Relaxed structures: amorphous Fe74B14Nb12

A learned potential made each cell by melting and quenching, and DFT then relaxed it at 0 K.

A cell of the glass, with its volume free (14 B, 74 Fe and 12 Nb atoms), relaxed in r2SCAN:
100
Lattice="10.5409 0 0 0 10.5409 0 0 0 10.5409" pbc="T T T"
Fe 2.772 4.165 0.026
B 9.248 6.517 0.08
Fe 8.473 0.74 0.21
Fe 7.322 5.508 0.189
Fe 4.725 6.776 0.221
Fe 0.014 4.72 0.739
Fe 10.498 2.014 0.818
Fe 1.332 9.034 0.79
Fe 3.708 9.77 0.752
B 5.562 8.771 0.913
Fe 2.069 6.197 0.956
B 10.278 10.469 0.988
Fe 8.501 3.171 1.125
Nb 4.128 1.989 1.245
B 8.381 7.434 1.373
Fe 7.568 9.422 1.542
Fe 10.497 7.015 1.739
Fe 6.753 1.253 1.785
Fe 4.235 5.098 1.912
Fe 6.238 3.778 1.959
Fe 1.45 0.6 2.165
Fe 2.07 3.729 2.196
Fe 6.36 7.021 2.23
Nb 3.668 7.828 2.231
Fe 9.093 0.808 2.639
Fe 10.102 9.158 2.581
B 0.62 5.21 2.692
Nb 8.569 5.391 2.665
Fe 5.555 9.423 2.958
Nb 10.39 2.96 3.189
Fe 3.388 10.384 3.414
Fe 5.226 1.483 3.48
Fe 2.392 6.06 3.498
Fe 7.689 2.687 3.565
Fe 8.24 8.164 3.57
Fe 1.611 8.605 3.558
Fe 2.357 1.984 3.935
Fe 7.18 0.102 4.112
Fe 0.033 6.6 4.125
Nb 4.032 3.796 4.164
Fe 4.914 6.304 4.248
B 7.107 6.438 4.234
Fe 0.461 0.36 4.273
B 9.166 9.939 4.343
Fe 6.481 4.473 4.367
Fe 1.34 4.404 4.861
Fe 9.254 4.52 5.049
Fe 6.288 8.107 5.03
Fe 3.532 8.204 4.976
B 3.973 1.259 5.098
B 1.678 7.12 5.21
Nb 8.857 1.577 5.43
Fe 0.046 8.655 5.362
Fe 5.138 10.086 5.515
Fe 8.739 6.912 5.583
Fe 5.771 2.134 5.672
Fe 0.769 2.268 5.756
Fe 3.062 5.668 5.962
Nb 2.311 10.439 5.955
Fe 8.224 9.265 6.133
Fe 3.189 2.729 6.35
Fe 7.539 3.51 6.431
Fe 6.78 5.915 6.356
Fe 0.289 6.137 6.706
Fe 4.678 7.176 6.825
Fe 10.2 0.184 6.95
B 8.781 5.233 7.018
Fe 7.08 0.643 7.081
Fe 4.917 4.503 7.1
B 3.871 9.082 7.063
Fe 10.07 3.597 7.169
Fe 2.192 7.701 7.159
Fe 6.303 8.789 7.614
Fe 4.47 0.463 7.665
Fe 1.815 4.348 7.654
Fe 10.435 8.55 7.819
Fe 1.42 1.558 7.897
Fe 5.974 2.517 8.028
Nb 8.438 7.123 8.325
Fe 7.439 4.419 8.595
Fe 8.387 9.831 8.637
Nb 8.836 2.113 8.746
Fe 5.89 6.339 8.68
Nb 2.216 9.63 8.823
Nb 3.615 2.619 8.902
Fe 3.146 6.173 8.855
Fe 9.798 5.072 9.029
Fe 4.522 8.565 9.155
Fe 0.004 0.196 9.49
Fe 0.752 3.131 9.512
B 1.299 5.182 9.558
Fe 0.703 7.164 9.649
Nb 6.102 0.13 9.833
B 3.865 0.526 9.769
Fe 5.162 4.433 10.106
Fe 6.993 7.957 10.228
Fe 6.629 2.65 10.3
B 2.834 7.868 10.377
Fe 1.978 1.153 10.482
Fe 9.492 8.703 10.533

A cell of the glass, with its volume free (14 B, 74 Fe and 12 Nb atoms), relaxed in r2SCAN:
100
Lattice="10.5528 0 0 0 10.5528 0 0 0 10.5528" pbc="T T T"
Fe 9.26 2.51 0.056
Fe 1.897 3.878 0.421
Fe 7.468 0.645 0.557
Nb 1.413 1.229 0.553
Fe 8.541 5.012 0.724
Fe 0.283 8.712 0.837
Nb 8.13 8.796 1.163
Fe 5.346 1.55 1.277
Fe 6.684 6.52 1.33
Fe 6.021 4.104 1.574
Nb 3.709 5.474 1.615
Fe 0.558 5.721 1.619
Fe 3.547 10.403 1.612
Fe 10.491 3.294 1.739
Fe 7.924 2.532 1.944
Fe 9.79 0.597 2.036
B 9.428 6.917 2.05
Fe 2.386 8.113 1.965
Fe 3.198 2.517 2.125
Fe 4.743 7.956 2.069
B 6.617 8.216 2.733
Fe 5.671 10.134 2.683
B 1.94 6.528 3.016
Fe 1.584 10.28 2.952
Fe 8.602 5.092 3.06
Fe 10.201 8.707 3.071
B 6.951 3.817 3.346
B 10.551 4.366 3.396
Fe 2.047 4.569 3.367
Fe 6.049 5.841 3.483
Fe 6.276 1.836 3.554
Fe 4.69 3.872 3.608
Fe 8.127 7.368 3.694
Nb 1.116 2.124 3.79
Nb 7.892 10.14 3.832
Fe 3.684 9.319 3.94
Fe 0.146 6.438 3.952
Fe 3.669 6.569 4.14
Fe 3.868 1.158 4.211
Nb 9.034 2.731 4.222
Fe 5.697 8.059 4.468
Fe 10.247 0.065 4.683
Nb 1.668 8.389 5.068
Fe 3.028 3.447 5.251
Fe 7.022 4.276 5.279
B 6.911 6.416 5.294
Fe 9.529 8.366 5.331
Fe 0.384 4.386 5.382
Fe 5.731 10.484 5.418
Fe 8.895 5.869 5.532
Fe 1.908 0.585 5.731
Fe 5.263 2.678 5.663
Fe 7.493 1.75 5.836
B 3.709 10.069 5.916
B 0.266 6.595 6.008
Fe 2.305 5.67 6.12
Fe 5.078 5.67 6.065
Fe 4.147 7.987 6.338
Fe 7.125 8.19 6.255
Fe 10.125 1.461 6.684
Fe 8.319 10.258 6.73
Fe 8.916 3.562 6.807
Fe 0.246 9.675 6.921
Fe 1.471 2.98 6.956
B 6.349 0.976 7.268
Nb 3.837 1.503 7.311
Fe 7.342 5.71 7.356
Fe 10.4 5.286 7.597
Fe 2.673 9.468 7.626
Fe 3.756 4.158 7.662
Fe 1.392 7.224 7.71
Nb 9.178 7.651 7.697
Fe 5.183 9.84 7.695
Nb 6.274 3.401 7.796
Fe 3.628 6.506 8.152
Fe 5.925 7.565 8.254
Fe 1.412 0.724 8.356
Fe 8.106 1.743 8.431
B 4.144 8.482 8.732
Fe 0.094 2.821 8.831
Fe 1.757 4.75 8.804
Fe 7.438 9.512 8.929
B 2.251 2.528 9.025
Fe 8.582 4.449 9.025
Fe 0.639 8.852 9.106
Fe 5.885 1.04 9.268
Nb 9.678 0.162 9.572
Fe 7.692 6.967 9.75
Fe 3.579 0.621 9.814
B 3.562 5.337 9.827
Fe 5.887 5.298 9.752
B 9.239 8.477 9.814
Nb 4.259 3.132 10.043
Fe 10.124 6.581 10.042
Fe 2.732 8.965 10.134
Fe 6.946 3.021 10.278
B 10.457 4.45 10.302
Fe 1.936 6.689 10.299
Fe 4.512 7.187 10.336
Fe 5.427 9.493 10.55

A cell of the glass, with its volume free (14 B, 74 Fe and 12 Nb atoms), relaxed in r2SCAN:
100
Lattice="10.5444 0 0 0 10.5444 0 0 0 10.5444" pbc="T T T"
Fe 6.811 3.342 0.015
B 0.6 3.917 0.088
B 7.443 7.734 0.143
Fe 7.932 9.855 0.106
Nb 1.287 1.565 0.282
Fe 9.224 3.214 0.321
Fe 5.667 0.619 0.368
B 6.141 8.999 0.469
Fe 5.422 7.011 0.589
B 7.608 1.536 0.937
Fe 4.202 2.492 0.86
Fe 8.04 5.961 0.995
Fe 9.553 7.932 1.01
Fe 9.503 0.841 1.053
Fe 2.306 3.903 1.23
Nb 2.535 7.759 1.233
Fe 0.743 9.572 1.173
Fe 3.001 10.492 1.231
Fe 0.248 5.574 1.525
Fe 5.803 4.757 1.659
Fe 4.785 9.077 1.989
Fe 7.254 8.299 2.12
Fe 6.358 2.489 2.237
Fe 0.164 3.043 2.182
Fe 3.486 5.562 2.18
B 2.648 2.121 2.33
Fe 6.868 0.143 2.442
Fe 8.229 4.245 2.626
Fe 4.374 0.765 2.88
Nb 9.174 9.729 3.03
Fe 8.72 1.892 3.063
Fe 6.767 6.369 3.143
Fe 9.283 6.72 3.08
Fe 4.278 3.358 3.207
Nb 1.014 0.721 3.289
Fe 0.656 8.289 3.255
B 5.052 5.384 3.492
Fe 1.888 3.776 3.642
Fe 1.593 6.178 3.586
Fe 4.145 7.307 3.658
Fe 2.877 9.372 3.878
Fe 10.19 4.577 4.087
Fe 5.682 9.268 4.194
Fe 5.958 1.591 4.366
Fe 6.289 4.066 4.534
Fe 3.01 1.841 4.585
Fe 7.848 8.084 4.646
B 9.674 0.986 4.769
Fe 8.222 5.569 4.911
B 1.04 8.991 5.146
Fe 7.683 0.243 5.172
Fe 8.43 2.999 5.201
Nb 3.621 5.074 5.221
Fe 0.429 2.606 5.327
B 4.693 2.872 5.436
Fe 5.955 6.532 5.392
Fe 10.308 6.996 5.372
Fe 9.642 9.511 5.527
Fe 4.41 0.254 5.782
Fe 2.063 7.191 5.845
Fe 1.397 0.472 5.893
Fe 1.255 4.813 5.94
Fe 4.217 8.127 6.03
B 2.515 9.285 5.982
Fe 6.396 9.066 6.534
Fe 9.594 4.629 6.688
Nb 6.49 2.03 6.89
Fe 7.16 4.805 6.914
Nb 9.563 1.288 7.117
Nb 2.998 2.435 7.057
Nb 8.266 7.182 7.09
Fe 4.895 4.19 7.175
Nb 0.588 8.964 7.553
Fe 2.756 5.155 7.759
Fe 0.492 6.305 7.818
Fe 5.302 6.639 7.78
Fe 3.134 9.99 7.756
B 4.782 8.779 7.918
Fe 8.239 9.844 7.921
Fe 1.237 1.021 8.325
Fe 5.599 0.177 8.353
Fe 0.487 3.526 8.434
Fe 8.397 3.412 8.463
B 6.343 4 8.627
Nb 2.903 7.494 8.686
Fe 6.521 8.391 8.981
Fe 5.089 2.449 9.086
Fe 8.987 7.781 9.285
Fe 7.791 1.293 9.378
B 9.888 1.784 9.388
Fe 2.618 3.247 9.427
Fe 7.028 5.893 9.371
Fe 3.454 0.882 9.534
Fe 10.133 10.165 9.563
Fe 9.701 5.396 9.675
B 1.957 9.74 9.732
Fe 0.724 7.773 9.941
Nb 4.408 4.981 9.953
Fe 1.683 5.525 9.97
Fe 4.319 9.165 10.027

A cell of the glass, with its volume free (14 B, 74 Fe and 12 Nb atoms), relaxed in r2SCAN:
100
Lattice="10.5486 0 0 0 10.5486 0 0 0 10.5486" pbc="T T T"
Fe 8.112 3.326 0.092
Fe 4.247 5.523 0.101
Fe 9.938 8.739 0.265
Fe 1.979 6.442 0.423
Fe 1.946 9.059 0.389
Fe 6.545 1.392 0.507
Fe 7.749 7.77 0.628
Nb 9.814 5.717 0.728
Fe 9.591 1.511 0.991
Fe 4.205 1.557 0.96
Fe 3.827 7.799 1.157
Fe 1.527 1.638 1.444
B 0.677 7.655 1.399
Fe 1.778 4.264 1.515
Fe 5.797 9.289 1.592
Nb 5.589 3.856 1.708
Fe 5.769 6.587 1.681
Fe 7.704 5.25 1.95
Nb 8.186 10.161 1.991
Fe 3.267 10.145 2.149
Fe 0.411 9.969 2.235
Fe 10.046 3.574 2.286
Fe 7.867 2.483 2.372
Fe 9.59 7.683 2.528
Fe 3.408 2.883 2.717
Fe 3.554 5.824 2.741
Fe 2.014 8.018 2.88
Fe 0.901 5.825 3.098
Fe 7.348 7.654 3.062
Nb 5.516 1.021 3.167
B 1.307 2.9 3.292
Fe 4.694 8.218 3.479
Fe 10.326 1.418 3.564
Fe 2.5 1.004 3.883
B 4.5 4.236 3.892
B 3.067 9.284 4.143
Nb 8.655 5.366 4.186
Fe 5.797 6.042 4.161
Fe 9.239 9.467 4.176
Fe 6.575 9.551 4.225
Fe 7.962 1.073 4.254
B 8.872 2.936 4.256
Fe 2.493 4.229 4.408
Nb 6.557 3.46 4.491
Fe 10.478 7.308 4.657
Fe 0.034 3.956 4.82
Fe 2.99 7.102 4.926
Nb 1.066 9.694 5.115
Fe 4.205 2.372 5.216
Fe 4.438 10.15 5.343
Fe 7.713 7.681 5.432
B 8.009 9.953 5.691
Nb 1.321 2.178 5.791
Fe 4.402 5.036 5.889
Fe 6.47 0.994 6.012
Fe 9.412 1.03 6.1
Fe 5.281 7.622 6.23
B 6.45 9.394 6.3
B 0.881 7.697 6.375
Fe 8.286 3.275 6.49
Nb 1.679 5.446 6.492
Fe 6.986 5.443 6.456
Fe 9.579 8.769 6.692
Fe 2.912 0.668 6.798
Nb 9.572 6.046 6.814
Fe 2.821 8.601 6.811
B 4.784 1.422 7.034
Fe 5.744 3.281 7.036
B 3.672 6.677 7.113
Fe 0.001 3.556 7.423
Fe 3.412 3.184 7.491
Fe 0.465 10.498 7.581
Fe 7.987 10.336 7.698
Fe 5.063 9.869 7.778
Nb 7.209 7.799 8.061
Fe 5.315 5.667 8.172
B 6.986 4.106 8.399
B 1.7 3.826 8.497
Fe 6.834 1.712 8.568
Fe 9.462 1.875 8.649
Nb 0.971 7.873 8.623
Fe 1.695 1.785 8.693
Fe 3.025 5.409 8.659
B 9.521 9.222 8.746
Fe 8.888 4.611 8.78
Fe 2.591 10.007 8.755
Fe 4.3 1.378 9.056
Fe 0.637 5.4 9.146
Fe 3.581 7.718 9.055
Fe 9.215 7.099 9.202
Fe 5.388 3.51 9.639
Fe 6.449 9.893 9.791
Fe 8.565 0.103 9.937
Fe 0.514 0.235 10.017
Fe 5.645 7.632 10.037
Fe 6.973 5.513 10.142
Fe 0.267 3.245 10.242
Fe 2.942 3.312 10.202
B 2.625 0.68 10.434
Fe 4.246 9.813 10.39
